Relaxed point defects in NdZnAsO (P4/nmm)

Each is one defect in a periodic cell, named by the atoms that it adds and removes. Nearby atoms may have rearranged, and its site needn't be the most stable one. Unless it was free, the lattice is the bulk crystal's, which may come from another functional.

One interstitial Nd atom (As16Nd17O16Zn16, charge +1), loosely relaxed in r2SCAN:
65
Lattice="-8.0774 -8.0774 0 8.0774 -8.0774 0 0 -8.0774 9.0452" pbc="T T T"
O -1.011 -15.161 0.031
O -1.012 -11.098 0.03
O -7.079 -9.097 0.041
O -3.004 -9.105 0.034
O 0.998 -9.084 0.044
O 5.075 -9.076 0.037
O -3.012 -13.129 0.056
O -5.043 -11.104 0.072
O -0.989 -7.091 0.059
O 3.034 -7.078 0.076
O 1.008 -5.052 0.085
O -0.988 -3.013 0.058
O 0.936 -13.129 0.202
O 3.04 -11.019 0.243
O -5.037 -7.159 0.236
O -2.923 -5.051 0.262
Nd -3.02 -11.108 1.226
Nd 1.013 -7.086 1.242
Nd 5.059 -7.072 1.228
Nd 1.014 -3.016 1.241
Nd 0.93 -15.223 1.315
Nd 0.927 -11.036 1.316
Nd 5.136 -11.015 1.336
Nd -2.943 -7.166 1.334
As -0.845 -13.132 2.934
As 3.028 -9.256 2.926
As -5.048 -8.927 2.926
As -1.188 -5.053 2.928
As -1.02 -17.152 3.049
As -5.015 -13.125 3.009
As 3.012 -13.135 2.986
As -1.027 -9.113 3.049
Zn -2.687 -13.132 4.384
Zn -5.057 -10.725 4.409
Zn 3.021 -7.472 4.425
Zn 0.616 -5.051 4.394
Zn 1.02 -17.044 4.588
Zn -0.928 -15.144 4.603
Zn 3.018 -15.085 4.582
Zn 1.063 -13.135 4.614
Zn 4.975 -13.133 4.594
Zn 3.018 -11.179 4.576
Zn -0.931 -11.121 4.605
Zn 6.963 -11.097 4.604
Zn 1.012 -9.219 4.587
Zn 5.034 -9.191 4.619
Zn -3.048 -9 4.621
Zn -1.12 -7.09 4.597
Nd -5.104 -13.131 5.663
As 0.961 -19.104 6.027
As 0.951 -7.161 6.025
As -3.003 -15.184 6.051
As -3.01 -11.083 6.053
As 1.038 -15.111 6.18
As 4.997 -15.111 6.171
As 1.037 -11.155 6.175
As 4.998 -11.155 6.17
Nd -0.997 -21.208 7.935
Nd -5.042 -17.169 7.949
Nd -1 -17.164 7.877
Nd 3.036 -13.131 7.933
Nd -1 -9.095 7.876
Nd 3.035 -17.168 7.952
Nd -0.993 -13.13 7.97
Nd -5.005 -13.124 8.539

One interstitial Nd atom (As16Nd17O16Zn16, charge +2, atomic moments summing to 0.6 μB), relaxed in r2SCAN:
65
Lattice="-8.0774 -8.0774 0 8.0774 -8.0774 0 0 -8.0774 9.0452" pbc="T T T"
O -3.021 -13.131 0.049
O -1.015 -11.096 0.025
O -7.083 -9.099 0.036
O -3.003 -9.107 0.031
O 0.995 -9.085 0.038
O 5.074 -9.077 0.033
O -0.99 -7.096 0.048
O 7.063 -7.088 0.025
O -0.99 -3.011 0.049
O -5.044 -11.108 0.06
O 3.033 -7.076 0.062
O 1.011 -5.054 0.071
O 0.917 -13.131 0.23
O 3.04 -11.001 0.274
O -5.037 -7.182 0.271
O -2.901 -5.053 0.303
Nd -3.021 -11.111 1.211
Nd 1.011 -7.085 1.223
Nd 5.056 -7.072 1.212
Nd 1.012 -3.021 1.223
Nd 0.914 -15.237 1.32
Nd 0.914 -11.025 1.321
Nd 5.151 -11.001 1.343
Nd -2.927 -7.183 1.342
As -0.872 -13.132 2.925
As 3.028 -9.225 2.921
As -5.048 -8.958 2.921
As -1.154 -5.055 2.919
As -1.023 -17.149 3.038
As 3.014 -13.133 2.986
As -1.022 -9.113 3.039
As -5.028 -13.127 3.072
Zn -2.709 -13.128 4.375
Zn -5.057 -10.744 4.419
Zn 3.02 -7.443 4.425
Zn 0.647 -5.052 4.383
Zn 1.009 -17.049 4.553
Zn -0.936 -15.138 4.595
Zn 3.021 -15.096 4.581
Zn 1.052 -13.133 4.595
Zn 4.991 -13.132 4.573
Zn 3.019 -11.166 4.577
Zn -0.933 -11.124 4.594
Zn 6.974 -11.098 4.586
Zn 1.007 -9.209 4.559
Zn 5.037 -9.176 4.592
Zn -3.038 -9.009 4.593
Zn -1.105 -7.087 4.587
Nd -5.111 -13.131 5.792
As 0.97 -19.114 6.031
As 0.967 -7.146 6.033
As -3.017 -15.165 6.057
As -3.016 -11.095 6.058
As 1.031 -15.124 6.165
As 5.015 -15.122 6.156
As 1.031 -11.142 6.162
As 5.014 -11.139 6.154
Nd -0.999 -21.208 7.944
Nd -1.002 -17.166 7.872
Nd 3.034 -13.131 7.919
Nd -1.003 -9.096 7.873
Nd -5.043 -17.166 7.957
Nd 3.034 -17.173 7.959
Nd -1 -13.131 7.975
Nd -5.004 -13.13 8.649

One interstitial Zn atom (As16Nd16O16Zn17, charge +2), loosely relaxed in r2SCAN:
65
Lattice="-8.0774 -8.0774 0 8.0774 -8.0774 0 0 -8.0774 9.0452" pbc="T T T"
O -3.024 -13.108 0.001
O -5.034 -11.098 0.003
O -1.022 -11.11 0.008
O 3.045 -11.11 0.006
O -3.034 -9.097 0.005
O 5.056 -9.1 0
O -3.031 -5.034 0.005
O -1.021 -3.021 0.004
Nd 1.006 -15.143 0.826
Nd 1.01 -11.113 1.139
Nd -3.039 -7.065 1.141
Nd 5.056 -7.065 1.135
Nd 1.01 -3.017 1.136
Nd -3.03 -11.104 1.177
Nd 5.049 -11.105 1.176
Nd 1.01 -7.065 1.166
As -5.035 -13.103 2.926
As -1.017 -9.095 2.927
As 3.05 -9.1 2.923
As -1.013 -5.025 2.929
As -0.91 -17.058 3.011
As -0.932 -13.218 3.002
As 2.957 -13.207 3.006
As -5.137 -8.995 3.009
Zn 1.006 -15.182 3.664
Zn -3.053 -13.134 4.485
Zn 5.078 -13.128 4.481
Zn -5.067 -11.131 4.519
Zn -0.992 -11.084 4.502
Zn 3.015 -11.082 4.51
Zn 7.089 -11.124 4.512
Zn -3.007 -9.069 4.478
Zn 1.02 -9.065 4.473
Zn 5.033 -9.062 4.482
Zn -0.985 -7.064 4.496
Zn 3.002 -7.065 4.488
Zn 1.016 -5.077 4.479
Zn 1.02 -17.393 4.722
Zn -1.225 -15.125 4.738
Zn 3.242 -15.127 4.728
Zn 1.014 -12.925 4.681
As -3.027 -11.104 6.019
As 5.053 -11.093 6.018
As 1.013 -7.074 6.048
As -3.136 -15.14 6.145
As 5.148 -15.14 6.142
As 1.011 -11.033 6.133
As 1.01 -19.283 6.154
As 1.013 -15.15 6.19
Nd -1.047 -21.162 7.801
Nd -5.004 -17.2 7.802
Nd -5.002 -13.087 7.806
Nd -1.045 -9.126 7.796
Nd -1.017 -17.172 7.892
Nd 3.044 -17.174 7.887
Nd -1.014 -13.116 7.89
Nd 3.042 -13.113 7.886
O 1.01 -21.154 8.92
O -4.998 -15.144 8.931
O 7.023 -15.145 8.911
O 1.01 -9.132 8.914
O 1.012 -17.169 9.037
O -1.01 -15.143 9.043
O 3.038 -15.143 9.033
O 1.012 -13.117 9.037

One interstitial Zn atom (As16Nd16O16Zn17, charge +1, atomic moments summing to 0.6 μB), loosely relaxed in r2SCAN:
65
Lattice="-8.0774 -8.0774 0 8.0774 -8.0774 0 0 -8.0774 9.0452" pbc="T T T"
O -3.033 -13.11 0.003
O -5.036 -11.103 0.006
O -1.02 -11.104 0.009
O 3.043 -11.105 0.008
O -3.027 -9.095 0.008
O 5.048 -9.097 0.002
O -3.024 -5.035 0.007
O -1.018 -3.026 0.006
Nd 1.006 -15.141 0.835
Nd 1.008 -11.117 1.147
Nd -3.038 -7.064 1.148
Nd 5.056 -7.065 1.142
Nd 1.008 -3.013 1.146
Nd -3.032 -11.103 1.189
Nd 5.048 -11.105 1.189
Nd 1.009 -7.065 1.165
As -5.037 -13.119 2.935
As -1.012 -9.086 2.939
As 3.045 -9.086 2.934
As -1.006 -5.041 2.939
As -0.97 -17.133 3.016
As -0.988 -13.146 3.001
As 3.021 -13.132 3.001
As -5.075 -9.07 3.014
Zn 0.997 -15.184 3.591
Zn -3.053 -13.109 4.5
Zn 5.084 -13.103 4.5
Zn -5.027 -11.142 4.529
Zn -1.028 -11.076 4.517
Zn 3.055 -11.069 4.522
Zn 7.057 -11.134 4.521
Zn -3.003 -9.097 4.501
Zn 1.02 -9.065 4.483
Zn 5.03 -9.092 4.502
Zn -0.988 -7.066 4.503
Zn 3.002 -7.066 4.493
Zn 1.018 -5.076 4.488
Zn 1.023 -12.905 4.603
Zn 1.024 -17.405 4.656
Zn -1.222 -15.129 4.681
Zn 3.236 -15.125 4.654
As 1.012 -19.276 6.14
As -3.121 -15.142 6.135
As 1.011 -15.145 6.132
As 5.126 -15.141 6.129
As -3.026 -11.107 6.089
As 5.056 -11.096 6.089
As 1.014 -11.036 6.12
As 1.011 -7.072 6.063
Nd -1.049 -21.163 7.809
Nd -5.006 -17.199 7.811
Nd -5.003 -13.088 7.813
Nd -1.045 -9.125 7.805
Nd -1.014 -17.171 7.884
Nd 3.039 -17.171 7.881
Nd -1.011 -13.115 7.88
Nd 3.037 -13.114 7.878
O 1.009 -21.142 8.92
O -4.987 -15.143 8.938
O 7.009 -15.144 8.917
O 1.01 -9.142 8.917
O 1.011 -17.167 9.04
O -1.01 -15.142 9.042
O 3.035 -15.142 9.036
O 1.011 -13.118 9.039

O in place of one Nd atom (As16Nd15O17Zn16, charge -3), loosely relaxed in r2SCAN:
64
Lattice="-8.0774 -8.0774 0 8.0774 -8.0774 0 0 -8.0774 9.0452" pbc="T T T"
O -3.034 -13.102 0.045
O -5.026 -11.096 0.035
O -1.012 -11.061 0.019
O 3.066 -11.049 0.003
O -2.98 -9.086 0.017
O 3.04 -7.056 0.005
Nd 5.136 -11.066 1.106
Nd 5.134 -7.094 1.138
Nd 0.908 -2.897 1.1
Nd -3.031 -11.085 1.193
Nd 1.042 -11.122 1.159
Nd -3.057 -7.036 1.155
Nd 1.022 -7.031 1.161
O 6.976 -9.577 1.774
As -5.044 -13.118 2.923
As 3.103 -13.075 2.865
As -1.014 -13.002 2.882
As -5.004 -9.087 2.9
As 3.119 -9.061 2.955
As -0.959 -8.995 2.954
As -0.983 -4.897 2.999
As -0.972 -17.069 3.448
Zn 1.072 -13.082 4.337
Zn 3.039 -15.092 4.389
Zn -3.019 -13.05 4.448
Zn -5.007 -15.102 4.513
Zn -0.983 -14.84 4.523
Zn -7.011 -13.093 4.503
Zn 5.036 -13.065 4.492
Zn -4.983 -11.086 4.472
Zn 3.087 -11.125 4.478
Zn -1.005 -11.046 4.505
Zn -3.011 -9.068 4.479
Zn 1.062 -9.071 4.491
Zn -1.002 -6.992 4.514
Zn 1.218 -17.187 4.558
Zn -3.115 -17.201 4.679
Zn -0.997 -19.223 4.788
As 1.055 -15.091 6.015
As 5.016 -15.106 6.014
As 1.061 -11.138 5.99
As 1.038 -7.047 6.045
As 1.122 -19.199 6.125
As -2.985 -15.094 6.062
As -3.02 -11.093 6.068
As 4.998 -11.142 6.207
Nd 3.033 -17.155 7.831
Nd -0.996 -13.148 7.795
Nd -0.949 -21.222 7.923
Nd -1 -17.164 7.878
Nd -5.051 -17.107 7.885
Nd -5.071 -13.146 7.912
Nd 3.053 -13.088 7.908
Nd -0.965 -9.012 7.851
O -1.018 -11.157 8.816
O 1.031 -9.23 8.799
O 1.027 -21.02 8.94
O 5.005 -17.149 8.937
O -4.858 -15.135 8.916
O 6.921 -15.123 8.897
O 1.022 -17.13 9.036
O -0.984 -15.138 9.035
O -2.97 -13.104 9.026
O 1.004 -13.107 9.034

O in place of one Nd atom (As16Nd15O17Zn16, charge -5), loosely relaxed in r2SCAN:
64
Lattice="-8.0774 -8.0774 0 8.0774 -8.0774 0 0 -8.0774 9.0452" pbc="T T T"
O 1.013 -5.054 0.046
O 1.01 -9.129 0.108
O -1.021 -7.08 0.073
O 3.05 -7.078 0.078
Nd 1.007 -11.21 1.129
Nd -3.056 -11.108 1.123
Nd 5.073 -11.114 1.123
Nd -3.12 -7.067 1.143
Nd 5.143 -7.069 1.142
Nd 1.011 -2.951 1.138
Nd 1.015 -7.079 1.199
As 3.259 -12.959 2.841
As -1.24 -12.94 2.831
As -1.087 -17.266 2.886
As -4.974 -9.187 2.89
As -5.054 -13.156 2.978
As -1.002 -9.058 2.987
As 3.032 -9.07 2.976
As -0.982 -5.074 2.987
O 0.99 -14.907 3.494
Zn 1.005 -13 3.928
Zn 1.004 -16.956 4.286
Zn -0.809 -15.066 4.383
Zn 2.801 -15.064 4.389
Zn -1.016 -19.159 4.516
Zn -2.976 -17.176 4.483
Zn -5.009 -15.159 4.542
Zn -3.038 -13.082 4.538
Zn 5.067 -13.082 4.539
Zn -5.045 -11.085 4.507
Zn -1.096 -11.089 4.512
Zn 3.106 -11.097 4.505
Zn -3.08 -9.093 4.487
Zn 1.021 -9.147 4.515
Zn 1.025 -5.071 4.516
Zn -1.037 -7.074 4.551
As 1.005 -11.285 5.926
As 1.012 -19.189 6.006
As -2.91 -15.145 5.994
As 4.945 -15.142 6
As -3.048 -11.093 6.145
As 5.055 -11.086 6.145
As 1.024 -7.126 6.07
As 1.021 -15.312 6.389
Nd -0.973 -13.182 7.847
Nd 3.007 -13.179 7.848
Nd -0.96 -21.252 7.865
Nd -0.968 -17.16 7.88
Nd 3.003 -17.158 7.887
Nd -5.079 -17.132 7.864
Nd -5.09 -13.168 7.868
Nd -0.974 -9.056 7.862
O 1.011 -9.27 8.837
O 1.012 -21.074 8.882
O -4.888 -15.152 8.857
O 6.914 -15.155 8.856
O -1.023 -19.18 9.016
O 3.046 -19.178 9.028
O -3.013 -17.174 9.019
O 5.04 -17.179 9.024
O -2.992 -13.126 8.991
O 5.018 -13.125 8.994
O -0.995 -11.153 8.994
O 3.024 -11.147 8.995

O in place of one Zn atom (As16Nd16O17Zn15, charge +2), loosely relaxed in r2SCAN:
64
Lattice="-8.0774 -8.0774 0 8.0774 -8.0774 0 0 -8.0774 9.0452" pbc="T T T"
O 1.019 -13.113 0.027
O -5.048 -11.092 0.041
O -1.008 -11.103 0.016
O 3.031 -11.116 0.041
O -7.058 -9.095 0.027
O -3.034 -9.096 0.036
O -5.044 -7.066 0.009
O 3.03 -7.066 0.002
O -3.035 -5.034 0.036
O -1.008 -3.028 0.015
Nd 0.997 -15.143 1.172
Nd -3.02 -11.138 1.179
Nd 1.002 -11.073 1.178
Nd 5.058 -11.072 1.181
Nd -3.016 -7.064 1.173
Nd 1.003 -7.066 1.157
Nd 5.049 -7.065 1.156
Nd 1.001 -3.057 1.179
As -1.019 -17.183 2.928
As -1.018 -13.102 2.928
As -0.994 -9.101 2.931
As -0.995 -5.031 2.929
As -5.045 -13.076 2.996
As 3.033 -9.132 2.995
As 3.026 -13.241 3.147
As -5.05 -8.965 3.15
Zn -0.953 -15.141 4.414
Zn -1.07 -7.064 4.414
Zn 0.929 -17.271 4.519
Zn -3.008 -17.174 4.515
Zn -5.048 -15.143 4.528
O 3.013 -15.148 4.502
Zn -3.006 -13.111 4.513
Zn 0.931 -13.017 4.522
Zn 5.122 -13.027 4.506
Zn -1.013 -11.102 4.53
Zn 7.063 -11.109 4.53
Zn -2.952 -9.184 4.505
Zn 0.996 -9.089 4.515
Zn 0.995 -5.041 4.515
Zn -5.052 -11.087 4.636
Zn 3.024 -11.121 4.638
As 1.423 -15.144 5.779
As 4.616 -15.144 5.771
As 0.979 -19.202 6.125
As -2.93 -15.142 6.058
As -3 -11.12 6.124
As 0.975 -11.079 6.125
As 5.076 -11.09 6.123
As 0.912 -7.064 6.061
Nd -0.97 -21.168 7.878
Nd -5.044 -17.167 7.89
Nd -1.048 -17.191 7.876
Nd 3.03 -17.178 7.875
Nd -5.044 -13.119 7.889
Nd -1.049 -13.095 7.875
Nd 3.032 -13.108 7.876
Nd -0.969 -9.117 7.88
O 5.058 -17.15 9.01
O 0.996 -17.147 9.008
O -0.998 -15.143 8.992
O 7.062 -15.143 8.993
O 0.997 -13.138 9.008
O 5.059 -13.136 9.01

O in place of one Zn atom (As16Nd16O17Zn15, charge -2), loosely relaxed in r2SCAN:
64
Lattice="-8.0774 -8.0774 0 8.0774 -8.0774 0 0 -8.0774 9.0452" pbc="T T T"
O -0.964 -15.137 0.026
O 1.041 -13.134 0
O 1.043 -9.056 0.034
O -0.98 -2.956 0.043
O 1.043 -4.987 0.092
Nd 1.057 -11.091 1.148
Nd 5.019 -11.065 1.142
Nd -2.991 -11.045 1.132
Nd 5.054 -7.04 1.143
Nd 1.064 -15.144 1.199
Nd -3.008 -7.055 1.171
Nd 1.032 -7.038 1.211
Nd 1.059 -2.966 1.213
As 3.146 -13.049 2.783
As -4.994 -13.182 2.922
As -1.052 -13.049 2.855
As 3.07 -9.069 2.943
As -5.029 -9.109 2.953
As -1.019 -9.043 2.958
As -1.035 -5.033 2.957
As -0.931 -17.051 3.099
Zn 1.166 -13.161 4.126
Zn 1.022 -5.187 4.426
Zn 1.137 -17.335 4.489
Zn -3.002 -17.146 4.545
Zn -5.015 -15.169 4.525
Zn 4.9 -13.265 4.521
Zn -3.01 -13.109 4.518
Zn -5.008 -11.151 4.458
Zn -1.042 -11.076 4.484
Zn 3.076 -11.137 4.452
Zn 1.018 -9.144 4.476
Zn -3.155 -8.934 4.544
Zn -0.981 -14.937 4.564
Zn 7.058 -11.155 4.556
Zn -1.057 -7.063 4.574
As 1.044 -19.441 6.02
As 1.014 -11.244 5.975
As -3.029 -15.114 6.094
As 5.067 -15.113 6.144
As 0.964 -14.562 6.101
As -3.014 -11.083 6.061
As 5.04 -11.106 6.069
As 1.04 -7.178 6.05
O 1.111 -16.478 6.27
Nd -5.005 -17.15 7.84
Nd -0.883 -17.124 7.801
Nd 2.995 -17.117 7.778
Nd -5.023 -13.116 7.843
Nd -0.978 -21.211 7.859
Nd -0.975 -13.06 7.94
Nd 3.047 -13.086 7.861
Nd -0.995 -9.047 7.86
O -3.003 -21.172 9.032
O -5.026 -19.141 9.029
O -0.957 -19.146 8.982
O 3.038 -19.139 8.955
O -7.035 -17.141 9.02
O -2.985 -17.123 8.991
O 5.068 -17.125 9.026
O -5.019 -15.147 9.027
O -0.96 -15.124 9.036
O 3.02 -15.121 9.012
O -3.03 -13.108 9.03

O in place of one Zn atom (As16Nd16O17Zn15, charge -4), relaxed in r2SCAN:
64
Lattice="-8.0774 -8.0774 0 8.0774 -8.0774 0 0 -8.0774 9.0452" pbc="T T T"
O -0.996 -15.16 0.03
O -3.061 -13.096 0.022
O 1.018 -13.119 0.045
O -1.024 -11.083 0.034
O 3.024 -7.019 0.015
O -3.045 -5.033 0.015
O 1.022 -5.018 0.017
O -0.993 -2.995 0.029
Nd 1.061 -15.148 1.183
Nd 1.018 -11.074 1.178
Nd 5.03 -11.085 1.163
Nd -3.065 -11.049 1.179
Nd -3.073 -7.07 1.165
Nd 0.986 -7.054 1.171
Nd 5.051 -7.054 1.176
Nd 1.038 -2.985 1.185
As -5.014 -8.978 2.576
As -1.01 -13.114 2.922
As 3.023 -13.019 2.918
As -1.007 -9.057 2.939
As 3.069 -9.004 2.908
As -1.044 -5.044 2.922
As -0.924 -17.137 3.013
As -5.071 -13 3.035
Zn 1.46 -16.619 4.4
Zn -0.965 -19.158 4.515
Zn -2.991 -17.151 4.487
Zn -5.053 -15.091 4.494
Zn 1.094 -13.152 4.487
Zn 4.948 -13.178 4.488
Zn -2.982 -13.107 4.512
Zn 3.027 -11.054 4.479
Zn -1.077 -11.03 4.479
Zn 1.014 -9.077 4.45
Zn -3.666 -8.584 4.538
Zn -1.059 -7.101 4.529
Zn 0.919 -5.08 4.529
Zn -1.001 -15.103 4.562
Zn -5.106 -11.225 4.983
O 2.871 -17.417 5.544
As 1.01 -11.06 6.018
As 5.024 -11.081 6.034
As 1.035 -7.121 6.04
As -3.068 -15.162 6.052
As 0.777 -19.429 6.227
As 0.89 -14.971 6.154
As 5.151 -15.017 6.154
As -2.861 -11.249 6.173
Nd -5.05 -17.158 7.815
Nd -0.994 -17.161 7.823
Nd 3.022 -17.125 7.806
Nd -5.06 -13.094 7.85
Nd 3.026 -13.123 7.825
Nd -1.015 -9.074 7.835
Nd -1.007 -21.209 7.905
Nd -1.013 -13.106 7.872
O -5.048 -15.112 8.933
O 3.023 -19.153 9.012
O -3.016 -17.149 8.955
O 0.997 -17.14 9.024
O 5.06 -17.138 9.034
O -1.019 -15.145 9.04
O 3.025 -11.101 8.979
O 1.005 -9.074 8.981

As in place of one O atom (As17Nd16O15Zn16, charge -1), relaxed in r2SCAN:
64
Lattice="-8.0774 -8.0774 0 8.0774 -8.0774 0 0 -8.0774 9.0452" pbc="T T T"
O 0.925 -13.04 0.002
O -1.004 -11.102 0
O 3.034 -11.04 0.04
O 5.044 -9.079 0.001
As -5.076 -7.067 0.012
O 5.045 -5.054 0
O 3.036 -3.092 0.041
O -1.005 -3.031 0.002
Nd -3.005 -11.098 1.187
Nd 0.993 -11.109 1.186
Nd 5.071 -11.112 1.188
Nd 1.031 -7.066 1.171
Nd 5.022 -7.067 1.185
Nd 0.994 -3.023 1.186
Nd 0.725 -15.141 1.346
Nd -2.77 -7.067 1.286
As 3.037 -13.106 2.921
As -5.041 -9.101 2.921
As -1.024 -17.186 2.976
As -5.037 -13.14 2.988
As -1.024 -13.101 2.976
As -0.978 -9.097 2.967
As 3.038 -9.071 2.989
As -0.981 -5.036 2.967
Zn 1.042 -17.157 4.489
Zn -3.03 -17.142 4.537
Zn 3.038 -15.141 4.467
Zn -3.031 -13.146 4.533
Zn 1.041 -13.128 4.487
Zn 5.035 -13.135 4.484
Zn -5.038 -11.068 4.505
Zn -1.011 -11.096 4.53
Zn 3.036 -11.139 4.506
Zn 7.066 -11.113 4.528
Zn -3.042 -9.073 4.48
Zn 1.025 -9.063 4.533
Zn 1.027 -5.069 4.526
Zn -5.051 -15.147 4.595
Zn -1.045 -15.145 4.556
Zn -0.984 -7.066 4.557
As 1.034 -15.142 6.045
As 0.997 -19.164 6.064
As -3.015 -15.143 6.12
As 5.033 -15.144 6.055
As -3.005 -11.079 6.071
As 0.997 -11.124 6.067
As 5.071 -11.13 6.072
As 0.987 -7.064 6.113
Nd -5.038 -17.422 7.727
Nd -5.035 -12.865 7.727
Nd -1 -17.187 7.845
Nd -1 -13.099 7.845
Nd -0.994 -21.184 7.858
Nd 3.042 -17.144 7.86
Nd 3.042 -13.144 7.86
Nd -0.994 -9.104 7.858
O -2.939 -17.245 9.032
O 1.025 -17.156 9.036
O -0.931 -15.143 8.984
O 3.034 -15.144 9.041
O 7.001 -15.144 9.016
O 1.025 -13.131 9.037
O -2.941 -13.041 9.03
O 0.928 -9.173 9.042

As in place of one Nd atom (As17Nd15O16Zn16, charge -2), loosely relaxed in r2SCAN:
64
Lattice="-8.0774 -8.0774 0 8.0774 -8.0774 0 0 -8.0774 9.0452" pbc="T T T"
O -3.045 -13.12 0.019
O -5.035 -11.129 0.021
O -1.003 -11.109 0.02
O 3.034 -11.088 0.012
O -3.024 -9.088 0.012
O 1.007 -9.083 0.043
O 5.034 -9.086 0.024
O -1.015 -7.065 0.036
O 6.931 -7.052 0.008
O 1.007 -5.053 0.043
O -3.021 -5.039 0.004
O -1.013 -3.033 0.025
O 3.016 -7.065 0.052
As 1.062 -15.105 0.363
Nd -3.033 -11.108 1.2
Nd 1.014 -11.13 1.219
Nd 5.043 -11.101 1.201
Nd -3.07 -7.062 1.212
Nd 0.994 -7.067 1.231
Nd 5.055 -7.064 1.235
Nd 1.012 -3.008 1.222
As -1.036 -17.187 2.979
As -5.024 -13.103 2.979
As -1.036 -13.103 2.982
As 3.059 -13.1 2.95
As -5.02 -9.113 2.952
As -1.037 -9.11 2.963
As 3.055 -9.108 2.975
As -1.041 -5.022 2.965
Zn 1.018 -17.148 4.444
Zn 1.021 -13.136 4.442
Zn -1.002 -15.145 4.49
Zn 3.006 -15.144 4.455
Zn 5.029 -13.093 4.529
Zn -3.046 -9.112 4.522
Zn 1.005 -9.061 4.479
Zn -0.983 -7.067 4.495
Zn 3.006 -7.068 4.526
Zn 1.003 -5.074 4.483
Zn -1.036 -19.167 4.563
Zn -3.005 -17.191 4.551
Zn -3.007 -13.096 4.555
Zn -5.005 -11.079 4.556
Zn -1.035 -11.12 4.561
Zn 3.075 -11.131 4.55
As 1.021 -19.177 6.067
As -3.024 -15.145 6.087
As 1.012 -15.144 6.065
As 5.033 -15.142 6.057
As 1.023 -11.111 6.061
As 1.001 -7.067 6.107
As -3.015 -11.088 6.176
As 5.057 -11.112 6.178
Nd -5.017 -13.088 7.839
Nd -1.015 -21.215 7.89
Nd -5.04 -17.194 7.864
Nd -1 -17.165 7.9
Nd 3.029 -17.15 7.899
Nd -0.996 -13.119 7.897
Nd 3.024 -13.133 7.898
Nd -0.992 -9.065 7.914
O 1.037 -21.112 9.018
O -4.955 -15.131 8.981
O 1.035 -9.225 9.012

As in place of one Nd atom (As17Nd15O16Zn16, charge -1, atomic moments summing to 0.6 μB), loosely relaxed in r2SCAN:
64
Lattice="-8.0774 -8.0774 0 8.0774 -8.0774 0 0 -8.0774 9.0452" pbc="T T T"
O -3.035 -13.121 0.014
O -5.042 -11.113 0.016
O -0.997 -11.113 0.019
O 3.026 -11.105 0.01
O -3.033 -9.078 0.013
O 1.011 -9.091 0.046
O 5.043 -9.087 0.019
O -1.015 -7.065 0.046
O 3.033 -7.066 0.047
O -3.032 -5.052 0.006
O 1.011 -5.043 0.043
O -1.007 -3.029 0.023
As 1.07 -15.096 0.525
Nd -3.031 -11.107 1.2
Nd 1.014 -11.146 1.206
Nd 5.045 -11.104 1.199
Nd -3.072 -7.063 1.202
Nd 1.008 -7.065 1.218
Nd 5.089 -7.064 1.204
Nd 1.013 -2.983 1.202
As -1.031 -17.181 2.974
As -5.033 -13.115 2.983
As -1.031 -13.109 2.975
As 3.06 -13.092 2.961
As -5.018 -9.117 2.961
As -1.015 -9.096 2.978
As 3.044 -9.096 2.982
As -1.018 -5.039 2.98
Zn 1.018 -17.146 4.45
Zn -3.007 -17.184 4.54
Zn -5.041 -15.144 4.538
Zn -1 -15.146 4.496
Zn 3.003 -15.143 4.465
Zn -7.066 -13.116 4.512
Zn -3.01 -13.102 4.542
Zn 1.02 -13.14 4.452
Zn 5.034 -13.095 4.527
Zn -3.044 -9.111 4.521
Zn 1.013 -9.095 4.513
Zn -1.024 -7.067 4.535
Zn -1.033 -19.164 4.552
Zn -5.021 -11.087 4.557
Zn -1.035 -11.124 4.551
Zn 3.06 -11.123 4.554
As 1.011 -19.168 6.086
As -3.02 -15.144 6.099
As 1.007 -15.145 6.072
As 5.016 -15.142 6.07
As 1.012 -11.123 6.081
As 1.006 -7.067 6.075
As -3.023 -11.098 6.159
As 5.054 -11.104 6.16
Nd -1.036 -21.193 7.85
Nd -5.028 -17.199 7.84
Nd -5.006 -13.084 7.817
Nd -0.996 -17.156 7.9
Nd 3.027 -17.15 7.896
Nd -0.993 -13.128 7.897
Nd 3.024 -13.134 7.894
Nd -1.013 -9.091 7.871
O 1.031 -21.207 9.001
O -5.06 -15.131 8.998
O 7.015 -15.132 8.988
O 1.029 -9.127 8.989

Nd in place of one O atom (As16Nd17O15Zn16, charge +1, atomic moments summing to 1.1 μB), loosely relaxed in r2SCAN:
64
Lattice="-8.0774 -8.0774 0 8.0774 -8.0774 0 0 -8.0774 9.0452" pbc="T T T"
O -2.956 -13.194 0.03
O 5.126 -9.023 0.021
O 3.075 -7.071 0.029
Nd -6.334 -6.981 0.153
O -0.774 -15.146 0.322
Nd 1.078 -11.119 1.063
Nd 5.112 -11.115 1.149
Nd -2.862 -7.074 1.128
Nd 1.026 -7.075 1.139
Nd 1.076 -3.042 1.092
Nd -2.969 -11.102 1.161
Nd 5.063 -7.074 1.27
Nd 0.333 -15.218 2.65
As 2.909 -13.23 2.789
As -5.139 -9.003 2.795
As 2.976 -9.081 2.941
As -1.01 -9.026 2.903
As -0.984 -5.105 2.895
As -5.057 -13.135 2.951
As -1.203 -17.527 3.074
As -1.115 -12.81 3.061
Zn 4.986 -13.225 4.329
Zn 2.986 -11.173 4.368
Zn -5.055 -11.042 4.38
Zn -3.092 -9.003 4.357
Zn 0.947 -17.348 4.533
Zn 3.019 -15.154 4.514
Zn 0.99 -9.038 4.511
Zn -1.008 -7.06 4.476
Zn 2.995 -7.063 4.502
Zn 1.011 -5.081 4.507
Zn -3.085 -13.042 4.552
Zn 0.958 -12.966 4.563
Zn 7.057 -11.341 4.607
Zn -1.001 -10.89 4.585
Zn 4.927 -9.165 4.557
Zn -1.352 -15.138 4.772
As 0.934 -15.144 5.94
As 5.048 -15.147 6.031
As 4.984 -11.291 6.009
As -3.04 -10.925 6.029
As 1.062 -19.206 6.064
As 1.05 -11.068 6.078
As 0.978 -7.066 6.105
As -3.237 -15.145 6.215
Nd -4.797 -12.789 7.517
Nd -4.853 -17.462 7.584
Nd -0.941 -17.186 7.785
Nd 3.113 -17.096 7.836
Nd 3.111 -13.193 7.844
Nd -0.93 -13.106 7.785
Nd -0.986 -21.241 7.876
Nd -0.951 -9.037 7.917
O 1.191 -21.022 8.672
O -0.942 -15.149 8.927
O -2.98 -13.118 8.942
O 1.183 -9.176 8.852
O -0.977 -19.203 8.975
O 3.141 -19.096 8.987
O -2.985 -17.18 8.953
O 1.047 -17.161 8.975
O 1.052 -13.142 8.982
O 3.129 -11.196 9.006
O -0.961 -11.09 8.983
